Relaxed point defects in RuNb11Si24 (C222)

Each is one defect in a periodic cell, named by the atoms that it adds and removes. Nearby atoms may have rearranged, and its site needn't be the most stable one. Unless it was free, the lattice is the bulk crystal's, which may come from another functional.

Nb in place of one Ru atom (Nb23RuSi48), relaxed in r2SCAN:
72
Lattice="4.7957 8.3064 0 4.7957 -8.3064 0 0 0 -13.1583" pbc="T T T"
Si 2.401 -2.859 -13.157
Si 7.197 -2.829 -13.157
Nb 4.799 4.155 -13.151
Si 4.814 -6.981 -13.145
Si 4.784 -1.321 -13.145
Nb 5.987 -6.217 -10.966
Si 3.553 -4.816 -10.963
Si 6.045 -3.487 -10.963
Nb 3.611 -2.086 -10.966
Si 5.938 -0.659 -10.963
Si 1.179 -0.633 -10.98
Si 3.625 0.636 -10.98
Si 8.456 0.662 -10.963
Nb 5.969 2.069 -10.978
Si 3.54 3.492 -10.966
Si 6.058 4.819 -10.967
Nb 3.629 6.242 -10.978
Nb 3.601 -6.229 -8.774
Si 6.061 -4.812 -8.769
Si 3.537 -3.491 -8.768
Nb 1.205 -2.071 -8.776
Nb 5.997 -2.073 -8.773
Si 3.658 -0.661 -8.769
Si 8.461 -0.659 -8.772
Si 1.145 0.664 -8.77
Si 5.933 0.662 -8.772
Nb 3.597 2.074 -8.776
Si 6.054 3.489 -8.774
Si 3.544 4.822 -8.774
Si 4.801 -6.985 -6.578
Nb 4.8 -4.151 -6.579
Si 2.401 -2.833 -6.578
Si 7.197 -2.832 -6.578
Si 4.797 -1.318 -6.578
Nb 2.401 0.002 -6.578
Nb 7.197 0.002 -6.578
Si 4.797 1.322 -6.578
Si 2.401 2.837 -6.578
Si 7.197 2.835 -6.578
Nb 4.8 4.155 -6.577
Si 4.802 6.989 -6.578
Si 3.544 -4.818 -4.381
Si 6.054 -3.485 -4.382
Nb 3.597 -2.07 -4.38
Si 1.145 -0.661 -4.386
Si 5.933 -0.659 -4.384
Si 3.658 0.664 -4.386
Si 8.461 0.662 -4.384
Nb 1.206 2.074 -4.38
Nb 5.997 2.077 -4.382
Si 3.538 3.495 -4.387
Si 6.061 4.816 -4.387
Nb 3.601 6.234 -4.383
Nb 3.629 -6.237 -2.177
Si 6.058 -4.814 -2.189
Si 3.54 -3.488 -2.189
Nb 5.969 -2.065 -2.178
Si 8.456 -0.659 -2.193
Si 3.624 -0.633 -2.176
Si 1.179 0.637 -2.174
Si 5.938 0.662 -2.193
Nb 3.612 2.09 -2.19
Si 6.045 3.491 -2.193
Si 3.553 4.82 -2.193
Nb 5.987 6.221 -2.19
Nb 4.799 -4.152 -0.004
Ru 2.402 0.001 0
Nb 7.196 0.002 0.001
Si 4.785 1.325 -0.011
Si 7.197 2.833 0.001
Si 2.401 2.864 0.001
Si 4.814 6.985 -0.011

One Ru vacancy (Nb22RuSi48), relaxed in r2SCAN:
71
Lattice="4.7957 8.3064 0 4.7957 -8.3064 0 0 0 -13.1583" pbc="T T T"
Si 4.811 -6.971 -13.136
Si 4.782 -1.33 -13.147
Si 7.192 2.818 -13.148
Nb 4.802 4.172 -13.144
Nb 5.991 -6.216 -10.972
Si 3.549 -4.809 -10.969
Si 6.042 -3.485 -10.972
Nb 3.613 -2.084 -10.966
Si 5.941 -0.65 -10.971
Si 1.152 -0.63 -11.003
Si 3.617 0.642 -10.985
Si 8.46 0.654 -10.97
Nb 5.967 2.07 -10.972
Si 3.544 3.494 -10.968
Si 6.071 4.823 -10.979
Nb 3.623 6.245 -10.983
Si 6.063 -4.813 -8.771
Si 3.533 -3.482 -8.767
Nb 1.204 -2.067 -8.785
Nb 5.99 -2.074 -8.778
Si 3.651 -0.653 -8.771
Si 8.458 -0.664 -8.769
Si 1.146 0.665 -8.77
Si 5.923 0.661 -8.773
Nb 3.597 2.076 -8.778
Nb 8.392 2.076 -8.773
Si 6.051 3.496 -8.779
Si 3.542 4.821 -8.779
Si 4.803 -6.998 -6.573
Nb 4.794 -4.158 -6.583
Si 2.384 -2.841 -6.568
Si 7.191 -2.838 -6.586
Si 4.787 -1.324 -6.582
Nb 2.391 -0.008 -6.569
Nb 7.189 0.002 -6.584
Si 4.795 1.323 -6.575
Si 2.39 2.823 -6.573
Si 7.183 2.841 -6.575
Nb 4.793 4.156 -6.579
Si 4.801 6.992 -6.572
Si 3.553 -4.826 -4.389
Si 6.036 -3.507 -4.372
Nb 3.6 -2.075 -4.391
Nb 8.367 -2.083 -4.409
Si 5.939 -0.65 -4.373
Si 3.647 0.653 -4.386
Si 8.439 0.66 -4.387
Nb 1.204 2.042 -4.365
Nb 5.975 2.103 -4.371
Si 3.537 3.495 -4.382
Si 1.186 -0.801 -4.295
Si 5.986 4.94 -4.323
Nb 3.627 -6.24 -2.176
Si 6.047 -4.823 -2.189
Si 3.467 -3.477 -2.204
Nb 5.969 -2.072 -2.175
Si 8.559 -0.696 -2.203
Si 3.636 -0.637 -2.173
Si 5.941 0.66 -2.193
Nb 3.596 2.068 -2.192
Si 6.059 3.543 -2.186
Si 3.541 4.812 -2.203
Si 1.153 0.555 -2.139
Si 2.328 -2.712 -0.061
Si 4.889 6.872 -0.096
Nb 4.778 -4.122 -0.019
Si 7.206 -2.82 -0.007
Ru 2.416 -0.062 -0.005
Nb 7.213 -0.011 -0.009
Si 4.805 1.332 -0.013
Si 2.391 2.893 -0.006
